Relaxed point defects in Ag2Ru2O7 (Fd-3m)

Each is one defect in a periodic cell, named by the atoms that it adds and removes. Nearby atoms may have rearranged, and its site needn't be the most stable one. Unless it was free, the lattice is the bulk crystal's, which may come from another functional.

One O vacancy (Ag16O55Ru16, net moment 13.4 μB), relaxed in r2SCAN:
87
Lattice="-0.0208 10.0853 0.0208 -0.0208 -0.0208 -10.0853 -10.0853 0.0208 -0.0208" pbc="T T T"
Ru -7.572 2.534 -10.057
O -1.287 8.819 -9.439
O -6.315 3.792 -9.302
O -3.715 1.137 -8.917
O -8.969 6.391 -8.917
O -0.757 1.206 -8.781
O -6.922 1.268 -8.795
O -8.838 3.184 -8.795
O -3.822 4.301 -8.811
O -5.805 6.285 -8.811
O -1.908 6.292 -8.818
O -3.814 8.198 -8.818
O -8.9 9.349 -8.781
O -1.233 3.816 -8.285
O -6.29 8.873 -8.285
Ru -7.586 0 -7.564
Ag -5.023 2.472 -7.609
Ru -2.542 5.035 -7.561
Ag -7.634 5.083 -7.609
Ru -5.072 7.564 -7.561
Ag -0.057 7.573 -7.577
Ag -2.533 10.049 -7.577
Ru -0.021 2.499 -7.544
O -8.932 1.174 -6.803
O -3.822 6.285 -6.828
O -6.312 0.792 -6.32
O -1.325 1.915 -6.329
O -9.314 3.794 -6.32
O -3.331 3.792 -6.318
O -1.233 5.758 -6.343
O -6.315 6.775 -6.318
O -8.191 8.782 -6.329
O -1.28 8.826 -6.307
O -4.348 8.873 -6.343
O -3.838 1.268 -5.711
O -8.838 6.268 -5.711
Ru -2.575 2.534 -5.06
Ru -7.572 7.531 -5.06
Ru -5.068 0 -5.046
Ag -7.624 2.482 -5.008
Ru -0.021 5.017 -5.025
Ag -5.023 5.083 -4.999
Ag -2.521 7.585 -5.007
Ag -0.058 10.048 -5.001
O -1.325 3.803 -4.442
O -6.304 8.782 -4.442
O -1.934 1.27 -3.797
O -3.838 3.184 -3.795
O -6.922 6.268 -3.795
O -8.836 8.172 -3.797
O -8.938 1.168 -3.694
O -5.83 1.174 -3.701
O -8.932 4.276 -3.701
O -0.757 6.255 -3.733
O -3.715 6.391 -3.663
O -3.851 9.349 -3.733
O -6.312 3.794 -3.319
O -1.226 8.88 -3.272
Ru -2.524 0.011 -2.538
Ru -5.068 2.52 -2.526
Ag -0.037 2.496 -2.489
Ru -7.586 5.038 -2.526
Ag -2.512 5.072 -2.49
Ru -10.095 7.583 -2.538
Ag -5.034 7.594 -2.49
Ag -7.611 10.069 -2.489
O -3.831 1.227 -1.79
O -8.879 6.276 -1.79
O -1.205 0.766 -1.321
O -4.327 3.837 -1.315
O -1.259 3.802 -1.267
O -6.269 5.779 -1.315
O -1.266 6.933 -1.261
O -6.304 8.847 -1.267
O -3.173 8.84 -1.261
O -9.34 8.901 -1.321
O -6.283 1.936 -1.223
O -8.17 3.823 -1.223
O -8.815 1.291 -0.614
O -3.794 6.312 -0.64
Ru -10.074 0.032 -0.024
Ag -2.5 2.502 -0.026
Ru -5.051 5.055 -0.005
Ag -0.036 5.072 -0.014
Ag -7.604 7.606 -0.026
Ru -2.533 7.573 0.007
Ag -5.034 10.07 -0.014
